Relaxed structures from a DFT study of the etch step (*O)2ZrF2 + H2O(g) → (*O)ZrF2(OH)···*OH (H2O adding across the Zr-O back bond; once the site has reacted with 1 HF; Zr in place of the reacting Si atom; the site also has a dative bond to *OH) on α-cristobalite SiO2(101) with 4.9 single silanols per nm²

They can include metastable forms, forms that only their symmetry keeps from distorting, and reference structures, such as a clean host or a free molecule. Many lattices were held, and may come from another functional. Learned potentials proposed many of the starting structures, and made any amorphous part.

A slab (2 F, 16 H, 63 O, 31 Si and 1 Zr atoms), relaxed in r2SCAN+rVV10 with the first 40 atoms held:
113
Lattice="12.8567 0 0 -2.0524 12.6918 0 0 0 22.5" pbc="T T F"
H 7.08 2.814 6
H 3.353 5.987 6
H -0.375 9.16 6
H 8.755 12.333 6
H 1.73 0.184 6.474
H 10.859 3.357 6.474
H 7.132 6.53 6.474
H 3.405 9.703 6.474
O 5.86 1.102 7.332
O 2.133 4.275 7.332
O 11.262 7.448 7.332
O 7.535 10.621 7.332
Si 6.589 2.542 7.355
Si 2.862 5.715 7.355
Si -0.866 8.888 7.355
Si 8.264 12.061 7.355
Si 2.254 0.295 7.843
O 9.267 0.518 7.774
Si 11.383 3.467 7.843
O 5.539 3.691 7.774
Si 7.656 6.64 7.843
O 1.812 6.864 7.774
Si 3.929 9.813 7.843
O 10.941 10.037 7.774
O 0 2.816 7.898
O 9.129 5.989 7.898
O 5.402 9.162 7.898
O 1.675 12.335 7.898
Si 5.232 0.017 8.345
O 2.383 1.84 8.29
Si 1.505 3.19 8.345
O 11.512 5.013 8.29
Si 10.634 6.363 8.345
O 7.785 8.186 8.29
Si 6.907 9.536 8.345
O 4.058 11.358 8.29
O 7.806 2.577 8.414
O 4.078 5.75 8.414
O 0.351 8.923 8.414
O 9.481 12.096 8.414
Si 9.107 1.716 8.861
O 10.409 2.673 8.864
Si 5.379 4.894 8.852
O 6.682 5.845 8.865
Si 1.65 8.064 8.857
O 2.952 9.024 8.867
Si 10.778 11.238 8.851
O -0.768 12.188 8.868
O 5.223 0.651 9.831
O 1.566 3.857 9.809
O 10.683 7.001 9.823
O 6.875 10.184 9.823
O 10.556 10.678 10.347
O 8.923 1.151 10.368
O 5.199 4.312 10.354
O 1.463 7.492 10.356
O 0.2 2.126 11.197
Si 0.907 3.579 11.248
O 9.152 5.406 11.233
O 5.703 8.311 11.242
Si 4.616 0.439 11.3
Si 10.02 6.773 11.271
Si 6.307 9.816 11.287
O 2.019 11.647 11.522
O 3.495 1.557 11.611
O -0.161 4.735 11.586
O 9.056 8.01 11.613
O 5.182 10.844 11.825
Si -1.72 10.862 11.848
Si 9.504 1.409 11.871
Si 5.711 4.448 11.886
Si 1.983 7.638 11.887
O -0.235 10.238 11.914
O 10.967 0.752 12.042
O 3.474 7.034 12.03
O 9.676 3 12.124
O 7.191 3.795 12.059
H 6.413 1.509 12.159
O 5.877 0.721 12.349
Si 12.508 1.105 12.338
Si 8.723 4.285 12.325
O 2.082 9.18 12.348
O 7.538 9.993 12.333
O -1.569 12.418 12.257
O 2.074 3.643 12.373
O 5.813 5.969 12.382
O 11.188 6.735 12.393
Si 5.013 7.378 12.384
Si 1.247 10.555 12.466
Si 3.336 2.713 12.748
Si -0.357 5.855 12.745
O 4.699 3.581 12.811
O 0.948 6.809 12.821
Si 8.834 9.13 12.763
O 8.49 0.77 12.942
O 10.136 10.088 12.856
Zr 5.283 11.937 13.447
O -0.157 1.818 13.793
O 8.88 4.893 13.824
O 5.092 8.116 13.822
O 1.144 11.119 13.974
H 0.724 1.728 14.186
O 2.949 2.054 14.183
H 9.774 4.856 14.193
O -0.707 5.129 14.159
H 5.959 8.272 14.222
O 8.449 8.442 14.181
H -0.357 4.24 14.297
H 8.897 7.63 14.436
H 1.994 11.305 14.408
H 3.468 1.314 14.514
F 3.646 11.933 14.548
F 6.342 11.049 14.761

A slab (2 F, 18 H, 64 O, 31 Si and 1 Zr atoms), relaxed in r2SCAN+rVV10 with the first 40 atoms held:
116
Lattice="12.8567 0 0 -2.0524 12.6918 0 0 0 22.5" pbc="T T F"
H 7.08 2.814 6
H 3.353 5.987 6
H -0.375 9.16 6
H 8.755 12.333 6
H 1.73 0.184 6.474
H 10.859 3.357 6.474
H 7.132 6.53 6.474
H 3.405 9.703 6.474
O 5.86 1.102 7.332
O 2.133 4.275 7.332
O 11.262 7.448 7.332
O 7.535 10.621 7.332
Si 6.589 2.542 7.355
Si 2.862 5.715 7.355
Si -0.866 8.888 7.355
Si 8.264 12.061 7.355
Si 2.254 0.295 7.843
O 9.267 0.518 7.774
Si 11.383 3.467 7.843
O 5.539 3.691 7.774
Si 7.656 6.64 7.843
O 1.812 6.864 7.774
Si 3.929 9.813 7.843
O 10.941 10.037 7.774
O 0 2.816 7.898
O 9.129 5.989 7.898
O 5.402 9.162 7.898
O 1.675 12.335 7.898
Si 5.232 0.017 8.345
O 2.383 1.84 8.29
Si 1.505 3.19 8.345
O 11.512 5.013 8.29
Si 10.634 6.363 8.345
O 7.785 8.186 8.29
Si 6.907 9.536 8.345
O 4.058 11.358 8.29
O 7.806 2.577 8.414
O 4.078 5.75 8.414
O 0.351 8.923 8.414
O 9.481 12.096 8.414
Si 1.646 8.062 8.848
Si 10.781 11.238 8.848
Si 9.106 1.717 8.859
O 10.407 2.673 8.865
Si 5.378 4.894 8.853
O 6.678 5.854 8.862
O 2.953 9.019 8.866
O -0.774 12.193 8.863
O 1.551 3.871 9.804
O 10.658 7.042 9.809
O 6.924 10.164 9.835
O 5.267 0.589 9.859
O 1.413 7.463 10.326
O 10.569 10.66 10.34
O 8.927 1.112 10.358
O 5.205 4.326 10.352
H 5.365 11.907 10.912
O 0.128 2.209 11.207
Si 0.888 3.636 11.25
O 9.138 5.464 11.219
Si 4.499 0.428 11.284
Si 9.999 6.828 11.261
O 5.428 8.56 11.328
Si 6.29 9.915 11.292
O 1.635 11.713 11.26
O 3.498 1.69 11.492
O -0.148 4.828 11.575
O 9.023 8.064 11.624
O 5.34 11.235 11.611
Si 1.929 7.673 11.844
Si 9.478 1.455 11.867
Si 5.699 4.527 11.884
Si 11.089 10.902 11.855
O 9.648 3.052 12.042
O 3.393 7.021 12.014
O 10.94 0.789 12.09
O 7.177 3.919 12.104
O -0.344 10.189 12.084
O 2.074 9.246 12.185
O -1.577 12.471 12.174
Si 12.492 1.15 12.332
Si 8.719 4.345 12.319
O 5.79 6.096 12.28
O 2.039 3.675 12.387
O 11.162 6.803 12.378
Si 4.904 7.439 12.402
O 7.426 9.941 12.429
Si 1.197 10.596 12.358
O 5.555 0.447 12.49
Si 3.348 2.772 12.699
Si -0.382 5.933 12.74
O 4.656 3.716 12.816
O 0.894 6.924 12.838
Si 8.808 9.158 12.792
O 8.473 0.839 12.943
O 9.996 10.245 12.852
Zr 4.919 12.454 13.662
O -0.134 1.787 13.813
O 8.927 4.932 13.816
O 5.084 8.017 13.9
O 1.393 11.181 13.859
O 2.985 2.046 14.11
H 9.836 5.008 14.14
O -0.745 5.208 14.149
H 4.687 8.888 14.08
F 4.245 10.609 14.114
H 0.773 1.735 14.153
H -0.32 4.366 14.349
O 8.672 8.548 14.284
H 2.176 10.851 14.319
H 8.165 7.739 14.409
H 7.583 11.8 14.356
H 3.615 1.421 14.486
O 6.747 11.482 14.724
H 6.83 10.52 14.787
F 6.395 0.662 15.247

A slab (2 F, 18 H, 64 O, 31 Si and 1 Zr atoms), relaxed in r2SCAN+rVV10 with the first 40 atoms held:
116
Lattice="12.8567 0 0 -2.0524 12.6918 0 0 0 22.5" pbc="T T F"
H 7.08 2.814 6
H 3.353 5.987 6
H -0.375 9.16 6
H 8.755 12.333 6
H 1.73 0.184 6.474
H 10.859 3.357 6.474
H 7.132 6.53 6.474
H 3.405 9.703 6.474
O 5.86 1.102 7.332
O 2.133 4.275 7.332
O 11.262 7.448 7.332
O 7.535 10.621 7.332
Si 6.589 2.542 7.355
Si 2.862 5.715 7.355
Si -0.866 8.888 7.355
Si 8.264 12.061 7.355
Si 2.254 0.295 7.843
O 9.267 0.518 7.774
Si 11.383 3.467 7.843
O 5.539 3.691 7.774
Si 7.656 6.64 7.843
O 1.812 6.864 7.774
Si 3.929 9.813 7.843
O 10.941 10.037 7.774
O 0 2.816 7.898
O 9.129 5.989 7.898
O 5.402 9.162 7.898
O 1.675 12.335 7.898
Si 5.232 0.017 8.345
O 2.383 1.84 8.29
Si 1.505 3.19 8.345
O 11.512 5.013 8.29
Si 10.634 6.363 8.345
O 7.785 8.186 8.29
Si 6.907 9.536 8.345
O 4.058 11.358 8.29
O 7.806 2.577 8.414
O 4.078 5.75 8.414
O 0.351 8.923 8.414
O 9.481 12.096 8.414
Si 1.646 8.062 8.849
Si 10.778 11.237 8.847
Si 9.104 1.719 8.853
O 10.409 2.67 8.868
Si 5.378 4.893 8.855
O 6.679 5.851 8.862
O 2.953 9.02 8.868
O -0.774 12.189 8.864
O 5.281 0.602 9.848
O 1.576 3.862 9.808
O 10.676 7.038 9.81
O 6.903 10.175 9.834
O 1.426 7.46 10.328
O 10.535 10.656 10.331
O 8.926 1.131 10.364
O 5.208 4.318 10.352
H 4.988 11.633 11.065
O 0.227 2.144 11.203
O 9.212 5.414 11.213
O 1.739 11.656 11.244
Si 4.586 0.383 11.303
Si 0.956 3.588 11.267
Si 10.049 6.794 11.272
O 5.554 8.452 11.298
Si 6.356 9.848 11.313
O 3.56 1.607 11.578
O -0.103 4.75 11.622
O 9.059 8.001 11.665
Si 9.569 1.442 11.819
Si 1.975 7.639 11.84
Si -1.726 10.839 11.825
O 5.346 11.078 11.771
Si 5.74 4.48 11.876
O -0.29 10.121 11.923
O 11.014 0.76 12.019
O 7.226 3.867 12.042
O 3.448 6.994 11.966
O 9.692 3.017 12.087
O 2.116 9.205 12.219
O -1.518 12.4 12.183
Si 12.571 1.088 12.318
Si 8.751 4.318 12.313
O 5.836 6.033 12.312
Si 1.218 10.551 12.315
O 5.725 0.358 12.422
O 2.113 3.621 12.396
O 11.229 6.759 12.371
Si 4.96 7.385 12.385
O 7.515 9.914 12.412
Si 3.414 2.723 12.751
O 4.73 3.658 12.828
Si -0.325 5.888 12.757
O 0.963 6.863 12.835
Si 8.867 9.116 12.823
O 10.1 10.153 12.86
O 8.629 0.746 12.984
H 9.159 0.17 13.605
O -0.104 1.728 13.802
O 8.906 4.902 13.815
O 1.267 11.167 13.814
Zr 4.82 12.204 13.833
O 5.112 7.983 13.878
H 4.638 8.8 14.103
H 0.776 1.636 14.197
O 3.072 2.05 14.188
H 9.801 5.025 14.159
O -0.695 5.2 14.182
F 3.92 10.5 14.239
O 8.726 8.516 14.315
H -0.269 4.365 14.404
H 1.973 10.816 14.371
H 8.074 7.825 14.469
H 3.752 1.518 14.619
O 6.552 11.627 14.658
H 7.081 10.866 14.902
F 6.076 0.583 15.213

A slab (2 F, 18 H, 64 O, 31 Si and 1 Zr atoms), relaxed in r2SCAN+rVV10 with the first 40 atoms held:
116
Lattice="12.8567 0 0 -2.0524 12.6918 0 0 0 22.5" pbc="T T F"
H 7.08 2.814 6
H 3.353 5.987 6
H -0.375 9.16 6
H 8.755 12.333 6
H 1.73 0.184 6.474
H 10.859 3.357 6.474
H 7.132 6.53 6.474
H 3.405 9.703 6.474
O 5.86 1.102 7.332
O 2.133 4.275 7.332
O 11.262 7.448 7.332
O 7.535 10.621 7.332
Si 6.589 2.542 7.355
Si 2.862 5.715 7.355
Si -0.866 8.888 7.355
Si 8.264 12.061 7.355
Si 2.254 0.295 7.843
O 9.267 0.518 7.774
Si 11.383 3.467 7.843
O 5.539 3.691 7.774
Si 7.656 6.64 7.843
O 1.812 6.864 7.774
Si 3.929 9.813 7.843
O 10.941 10.037 7.774
O 0 2.816 7.898
O 9.129 5.989 7.898
O 5.402 9.162 7.898
O 1.675 12.335 7.898
Si 5.232 0.017 8.345
O 2.383 1.84 8.29
Si 1.505 3.19 8.345
O 11.512 5.013 8.29
Si 10.634 6.363 8.345
O 7.785 8.186 8.29
Si 6.907 9.536 8.345
O 4.058 11.358 8.29
O 7.806 2.577 8.414
O 4.078 5.75 8.414
O 0.351 8.923 8.414
O 9.481 12.096 8.414
Si 10.775 11.239 8.847
Si 9.105 1.716 8.862
O 10.407 2.673 8.865
Si 5.378 4.891 8.854
O 6.676 5.854 8.864
Si 1.652 8.065 8.858
O 2.956 9.024 8.865
O -0.773 12.185 8.865
O 5.288 0.606 9.849
O 1.537 3.877 9.802
O 10.683 7.019 9.814
O 6.893 10.168 9.838
O 5.196 4.303 10.346
O 10.501 10.672 10.332
O 8.914 1.121 10.357
O 1.489 7.497 10.363
H 5.191 11.836 10.986
Si 4.481 0.443 11.249
O 0.152 2.187 11.211
Si 0.877 3.633 11.248
O 9.13 5.41 11.187
Si 9.979 6.782 11.237
O 1.649 11.712 11.197
O 5.469 8.504 11.329
Si 6.257 9.907 11.291
O 3.44 1.681 11.416
O 8.986 8.024 11.537
O -0.17 4.821 11.575
O 5.242 11.149 11.669
Si 11.044 10.875 11.843
Si 9.459 1.408 11.878
Si 5.664 4.475 11.889
Si 1.916 7.741 11.912
O -0.374 10.177 11.973
O 10.94 0.785 12.052
O 9.608 3.006 12.116
O 7.155 3.901 12.124
O 3.384 7.137 12.219
O -1.621 12.433 12.216
Si 12.48 1.139 12.336
Si 8.7 4.321 12.32
O 5.737 6.043 12.287
O 2.017 9.311 12.265
Si 1.126 10.66 12.327
O 2.037 3.697 12.376
O 11.108 6.777 12.393
Si 4.944 7.436 12.449
O 7.436 9.956 12.411
O 5.509 0.527 12.475
Si 3.302 2.72 12.663
Si -0.409 5.929 12.736
Si 8.781 9.086 12.731
O 4.624 3.647 12.809
O 0.843 6.948 12.831
O 10.005 10.127 12.842
O 8.474 0.719 12.922
O -0.154 1.807 13.804
O 8.942 4.99 13.788
O 1.16 11.369 13.784
Zr 4.814 12.581 13.751
O 5.269 8.073 13.918
H 6.889 10.712 13.942
O 2.906 1.914 14.022
H 3.206 0.998 14.112
H 0.761 1.775 14.129
H 9.842 4.914 14.137
O -0.757 5.193 14.146
O 8.435 8.339 14.133
H 2.015 11.219 14.24
H -0.351 4.335 14.318
H 8.863 7.493 14.314
H 6.133 7.823 14.273
F 3.658 11.056 14.372
O 6.182 10.977 14.561
H 5.648 10.175 14.698
F 6.604 1.025 15.252

A slab (2 F, 18 H, 64 O, 31 Si and 1 Zr atoms), relaxed in r2SCAN+rVV10 with the first 40 atoms held:
116
Lattice="12.8567 0 0 -2.0524 12.6918 0 0 0 22.5" pbc="T T F"
H 7.08 2.814 6
H 3.353 5.987 6
H -0.375 9.16 6
H 8.755 12.333 6
H 1.73 0.184 6.474
H 10.859 3.357 6.474
H 7.132 6.53 6.474
H 3.405 9.703 6.474
O 5.86 1.102 7.332
O 2.133 4.275 7.332
O 11.262 7.448 7.332
O 7.535 10.621 7.332
Si 6.589 2.542 7.355
Si 2.862 5.715 7.355
Si -0.866 8.888 7.355
Si 8.264 12.061 7.355
Si 2.254 0.295 7.843
O 9.267 0.518 7.774
Si 11.383 3.467 7.843
O 5.539 3.691 7.774
Si 7.656 6.64 7.843
O 1.812 6.864 7.774
Si 3.929 9.813 7.843
O 10.941 10.037 7.774
O 0 2.816 7.898
O 9.129 5.989 7.898
O 5.402 9.162 7.898
O 1.675 12.335 7.898
Si 5.232 0.017 8.345
O 2.383 1.84 8.29
Si 1.505 3.19 8.345
O 11.512 5.013 8.29
Si 10.634 6.363 8.345
O 7.785 8.186 8.29
Si 6.907 9.536 8.345
O 4.058 11.358 8.29
O 7.806 2.577 8.414
O 4.078 5.75 8.414
O 0.351 8.923 8.414
O 9.481 12.096 8.414
Si 5.377 4.893 8.847
Si 10.778 11.239 8.85
Si 9.106 1.716 8.852
O 10.407 2.671 8.866
O 6.678 5.85 8.865
Si 1.649 8.064 8.854
O 2.954 9.021 8.865
O -0.773 12.19 8.862
O 1.567 3.91 9.785
O 10.635 7.025 9.818
O 6.931 10.156 9.835
O 5.283 0.593 9.857
O 8.917 1.087 10.338
O 5.192 4.298 10.339
O 10.55 10.677 10.344
O 1.45 7.494 10.351
H 5.555 12.03 10.837
O 0.247 2.204 11.192
Si 0.93 3.666 11.239
O 1.618 11.728 11.244
Si 4.503 0.433 11.271
O 9.111 5.501 11.301
Si 9.977 6.866 11.283
Si 6.275 9.984 11.298
O 3.494 1.706 11.424
O 5.394 8.636 11.369
O 5.365 11.356 11.51
O -0.14 4.824 11.579
O 9.024 8.125 11.614
Si 9.53 1.432 11.824
Si 5.7 4.526 11.857
Si 1.931 7.705 11.886
Si 11.075 10.895 11.86
O 11.016 0.823 11.962
O 9.634 3.037 11.989
O -0.358 10.159 12.046
O 7.167 3.902 12.113
O 3.399 7.082 12.108
O 5.769 6.096 12.214
O -1.54 12.46 12.195
Si 12.549 1.156 12.299
Si 8.717 4.32 12.337
O 2.04 9.275 12.263
Si 1.161 10.628 12.338
O 2.105 3.745 12.356
O 11.163 6.817 12.379
Si 4.937 7.47 12.424
O 7.408 10.013 12.436
O 5.493 0.467 12.521
Si 3.352 2.758 12.651
Si -0.39 5.936 12.738
O 4.705 3.661 12.826
O 0.884 6.928 12.846
Si 8.768 9.201 12.809
O 8.597 0.749 12.92
O 10.005 10.238 12.872
Zr 4.972 12.506 13.625
O -0.13 1.831 13.773
F 4.603 10.563 13.847
O 1.334 11.353 13.794
O 8.891 4.774 13.88
O 5.249 7.96 13.931
O 2.979 1.983 14.035
H 5.985 2.546 13.977
H 0.77 1.788 14.133
O -0.744 5.189 14.139
H 5.003 8.888 14.115
H 3.393 1.121 14.179
H 9.778 5.002 14.189
H -0.409 4.293 14.265
O 8.616 8.506 14.255
O 6.325 1.827 14.535
H 7.755 8.123 14.464
H 1.297 10.785 14.568
H 6.865 2.2 15.241
F 5.413 12.506 15.51

A slab (2 F, 18 H, 64 O, 31 Si and 1 Zr atoms), relaxed in r2SCAN+rVV10 with the first 40 atoms held:
116
Lattice="12.8567 0 0 -2.0524 12.6918 0 0 0 22.5" pbc="T T F"
H 7.08 2.814 6
H 3.353 5.987 6
H -0.375 9.16 6
H 8.755 12.333 6
H 1.73 0.184 6.474
H 10.859 3.357 6.474
H 7.132 6.53 6.474
H 3.405 9.703 6.474
O 5.86 1.102 7.332
O 2.133 4.275 7.332
O 11.262 7.448 7.332
O 7.535 10.621 7.332
Si 6.589 2.542 7.355
Si 2.862 5.715 7.355
Si -0.866 8.888 7.355
Si 8.264 12.061 7.355
Si 2.254 0.295 7.843
O 9.267 0.518 7.774
Si 11.383 3.467 7.843
O 5.539 3.691 7.774
Si 7.656 6.64 7.843
O 1.812 6.864 7.774
Si 3.929 9.813 7.843
O 10.941 10.037 7.774
O 0 2.816 7.898
O 9.129 5.989 7.898
O 5.402 9.162 7.898
O 1.675 12.335 7.898
Si 5.232 0.017 8.345
O 2.383 1.84 8.29
Si 1.505 3.19 8.345
O 11.512 5.013 8.29
Si 10.634 6.363 8.345
O 7.785 8.186 8.29
Si 6.907 9.536 8.345
O 4.058 11.358 8.29
O 7.806 2.577 8.414
O 4.078 5.75 8.414
O 0.351 8.923 8.414
O 9.481 12.096 8.414
Si 1.646 8.063 8.848
Si 10.781 11.239 8.848
Si 9.106 1.717 8.859
O 10.407 2.672 8.865
Si 5.378 4.894 8.853
O 6.677 5.854 8.862
O 2.954 9.018 8.866
O -0.773 12.192 8.863
O 1.554 3.873 9.803
O 10.659 7.039 9.811
O 6.923 10.162 9.836
O 5.269 0.59 9.859
O 5.202 4.323 10.35
O 1.411 7.465 10.326
O 10.567 10.665 10.341
O 8.929 1.113 10.358
H 5.385 11.922 10.907
O 0.12 2.215 11.201
Si 0.884 3.641 11.245
O 9.122 5.476 11.22
Si 4.497 0.431 11.283
Si 9.995 6.832 11.262
O 5.415 8.57 11.333
Si 6.285 9.92 11.292
O 1.632 11.716 11.26
O 3.495 1.694 11.483
O -0.152 4.834 11.564
O 9.028 8.077 11.619
O 5.342 11.248 11.604
Si 1.92 7.676 11.847
Si 9.472 1.466 11.868
Si 5.69 4.528 11.883
Si 11.083 10.911 11.857
O 9.641 3.063 12.038
O 3.384 7.026 12.02
O 10.934 0.803 12.104
O 7.168 3.923 12.11
O -0.35 10.198 12.089
O 2.063 9.249 12.191
O -1.583 12.481 12.176
Si 12.489 1.162 12.333
Si 8.709 4.353 12.32
O 5.78 6.098 12.27
O 2.031 3.677 12.385
O 11.153 6.796 12.385
Si 4.896 7.442 12.403
O 7.421 9.943 12.429
Si 1.191 10.602 12.36
O 5.548 0.454 12.492
Si 3.34 2.772 12.694
Si -0.387 5.929 12.738
O 4.645 3.719 12.815
O 0.883 6.926 12.838
Si 8.805 9.165 12.791
O 8.464 0.853 12.943
O 9.988 10.258 12.854
Zr 4.915 12.458 13.66
O -0.124 1.808 13.809
O 8.919 4.939 13.818
O 5.081 8.011 13.903
O 1.392 11.191 13.86
H 0.788 1.755 14.136
O 2.974 2.038 14.1
H 9.828 5.013 14.139
O -0.738 5.186 14.141
H 4.7 8.889 14.082
F 4.259 10.606 14.101
H -0.335 4.326 14.31
O 8.672 8.548 14.279
H 2.16 10.843 14.33
H 8.165 7.738 14.398
H 7.585 11.842 14.365
H 3.587 1.382 14.451
O 6.752 11.512 14.727
H 6.852 10.554 14.814
F 6.38 0.645 15.252

A slab (2 F, 18 H, 64 O, 31 Si and 1 Zr atoms), relaxed in r2SCAN+rVV10 with the first 40 atoms held:
116
Lattice="12.8567 0 0 -2.0524 12.6918 0 0 0 22.5" pbc="T T F"
H 7.08 2.814 6
H 3.353 5.987 6
H -0.375 9.16 6
H 8.755 12.333 6
H 1.73 0.184 6.474
H 10.859 3.357 6.474
H 7.132 6.53 6.474
H 3.405 9.703 6.474
O 5.86 1.102 7.332
O 2.133 4.275 7.332
O 11.262 7.448 7.332
O 7.535 10.621 7.332
Si 6.589 2.542 7.355
Si 2.862 5.715 7.355
Si -0.866 8.888 7.355
Si 8.264 12.061 7.355
Si 2.254 0.295 7.843
O 9.267 0.518 7.774
Si 11.383 3.467 7.843
O 5.539 3.691 7.774
Si 7.656 6.64 7.843
O 1.812 6.864 7.774
Si 3.929 9.813 7.843
O 10.941 10.037 7.774
O 0 2.816 7.898
O 9.129 5.989 7.898
O 5.402 9.162 7.898
O 1.675 12.335 7.898
Si 5.232 0.017 8.345
O 2.383 1.84 8.29
Si 1.505 3.19 8.345
O 11.512 5.013 8.29
Si 10.634 6.363 8.345
O 7.785 8.186 8.29
Si 6.907 9.536 8.345
O 4.058 11.358 8.29
O 7.806 2.577 8.414
O 4.078 5.75 8.414
O 0.351 8.923 8.414
O 9.481 12.096 8.414
Si 5.378 4.894 8.841
Si 9.105 1.714 8.859
O 10.407 2.667 8.866
O 6.676 5.852 8.863
Si 1.65 8.064 8.859
O 2.951 9.027 8.862
Si 10.781 11.238 8.853
O -0.767 12.19 8.865
O 5.247 0.655 9.824
O 1.569 3.85 9.817
O 10.641 7.025 9.816
O 6.926 10.165 9.835
O 5.192 4.272 10.315
O 8.892 1.102 10.356
O 1.473 7.497 10.358
O 10.582 10.686 10.353
H 5.659 12.078 10.966
O 0.103 2.223 11.214
Si 4.604 0.563 11.291
Si 0.885 3.637 11.26
O 9.085 5.515 11.279
Si 9.98 6.863 11.28
Si 6.335 9.991 11.325
O 5.437 8.663 11.426
O 3.528 1.731 11.525
O -0.13 4.851 11.558
O 9.037 8.129 11.611
O 5.424 11.365 11.587
O 2.02 11.783 11.603
Si 5.699 4.545 11.827
Si 9.463 1.469 11.867
Si 1.967 7.701 11.893
Si -1.71 10.932 11.856
O 9.645 3.072 11.972
O -0.22 10.331 11.97
O 10.916 0.793 12.052
H 6.419 1.665 12.127
O 7.151 3.849 12.051
O 5.85 6.118 12.112
O 3.441 7.07 12.093
O -1.588 12.504 12.204
O 5.876 0.878 12.31
Si 12.457 1.165 12.338
Si 8.69 4.332 12.314
O 2.092 9.263 12.277
O 2.013 3.65 12.428
O 11.166 6.814 12.374
Si 4.981 7.448 12.422
O 7.504 10.058 12.428
Si 1.273 10.635 12.507
Si 3.358 2.814 12.747
Si -0.376 5.944 12.735
O 4.646 3.796 12.798
O 0.907 6.928 12.841
Si 8.849 9.212 12.812
O 8.419 0.912 12.934
O 10.131 10.193 12.869
O -0.207 1.837 13.809
O 8.82 4.812 13.849
F 4.657 10.372 13.838
Zr 5.073 12.297 13.77
O 5.31 7.823 13.957
O 1.232 11.121 14.038
O -0.729 5.196 14.132
O 3.158 2.049 14.155
H 9.699 5.02 14.192
H 5.036 8.72 14.214
H 0.624 1.644 14.262
H -0.363 4.317 14.284
O 8.682 8.533 14.261
H 1.963 11.679 14.364
H 3.9 1.503 14.476
H 7.849 8.086 14.453
O 5.428 0.178 14.772
F 6.081 12.223 15.379
H 5.491 0.032 15.725

A slab (2 F, 18 H, 64 O, 31 Si and 1 Zr atoms), relaxed in r2SCAN+rVV10 with the first 40 atoms held:
116
Lattice="12.8567 0 0 -2.0524 12.6918 0 0 0 22.5" pbc="T T F"
H 7.08 2.814 6
H 3.353 5.987 6
H -0.375 9.16 6
H 8.755 12.333 6
H 1.73 0.184 6.474
H 10.859 3.357 6.474
H 7.132 6.53 6.474
H 3.405 9.703 6.474
O 5.86 1.102 7.332
O 2.133 4.275 7.332
O 11.262 7.448 7.332
O 7.535 10.621 7.332
Si 6.589 2.542 7.355
Si 2.862 5.715 7.355
Si -0.866 8.888 7.355
Si 8.264 12.061 7.355
Si 2.254 0.295 7.843
O 9.267 0.518 7.774
Si 11.383 3.467 7.843
O 5.539 3.691 7.774
Si 7.656 6.64 7.843
O 1.812 6.864 7.774
Si 3.929 9.813 7.843
O 10.941 10.037 7.774
O 0 2.816 7.898
O 9.129 5.989 7.898
O 5.402 9.162 7.898
O 1.675 12.335 7.898
Si 5.232 0.017 8.345
O 2.383 1.84 8.29
Si 1.505 3.19 8.345
O 11.512 5.013 8.29
Si 10.634 6.363 8.345
O 7.785 8.186 8.29
Si 6.907 9.536 8.345
O 4.058 11.358 8.29
O 7.806 2.577 8.414
O 4.078 5.75 8.414
O 0.351 8.923 8.414
O 9.481 12.096 8.414
Si 9.104 1.718 8.846
Si 5.378 4.891 8.849
Si 10.776 11.236 8.847
O 10.408 2.668 8.87
O 6.676 5.853 8.862
Si 1.651 8.064 8.857
O 2.953 9.026 8.864
O -0.773 12.187 8.865
O 5.284 0.61 9.844
O 1.575 3.885 9.8
O 10.663 7.042 9.807
O 6.895 10.176 9.834
O 5.215 4.265 10.325
O 10.514 10.659 10.327
O 8.923 1.104 10.351
O 1.483 7.485 10.353
H 5.29 11.914 10.928
O 0.244 2.19 11.211
Si 4.598 0.474 11.309
Si 0.954 3.642 11.264
O 9.174 5.483 11.26
Si 10.023 6.858 11.274
Si 6.344 9.965 11.335
O 5.49 8.609 11.432
O 1.822 11.718 11.389
O 3.539 1.684 11.521
O -0.105 4.81 11.606
O 9.049 8.093 11.624
O 5.384 11.291 11.665
Si 9.604 1.471 11.776
Si 5.752 4.488 11.839
O -0.275 10.141 11.845
Si -1.718 10.851 11.809
Si 2.001 7.692 11.879
O 11.04 0.787 11.965
O 9.717 3.051 12.014
O 7.23 3.862 12.045
O 3.47 7.054 12.08
O -1.499 12.419 12.139
O 5.865 6.065 12.152
Si 12.593 1.104 12.297
Si 8.753 4.33 12.312
O 2.126 9.26 12.251
O 5.749 0.625 12.416
O 2.109 3.691 12.397
O 11.213 6.82 12.363
Si 5.011 7.405 12.431
O 7.528 10.046 12.412
Si 1.19 10.581 12.368
Si 3.408 2.778 12.72
Si -0.339 5.948 12.743
O 4.722 3.719 12.818
O 0.953 6.917 12.84
Si 8.853 9.186 12.814
O 8.635 0.824 12.949
O 10.129 10.173 12.869
Zr 4.792 12.334 13.74
O -0.104 1.714 13.795
O 8.916 4.81 13.846
H 8.801 1.166 13.861
O 1.03 11.1 13.881
O 5.318 7.803 13.964
O 3.077 2.054 14.139
F 5.015 10.428 14.144
H 0.775 1.625 14.192
H 9.801 5.037 14.162
O -0.722 5.249 14.16
H 5.12 8.721 14.22
O 8.673 8.515 14.266
H -0.252 4.447 14.411
H 7.845 8.051 14.441
H 1.785 11.467 14.369
H 3.71 1.414 14.487
F 3.164 12.348 14.872
O 7.768 0.661 15.187
H 7.433 0.82 16.072
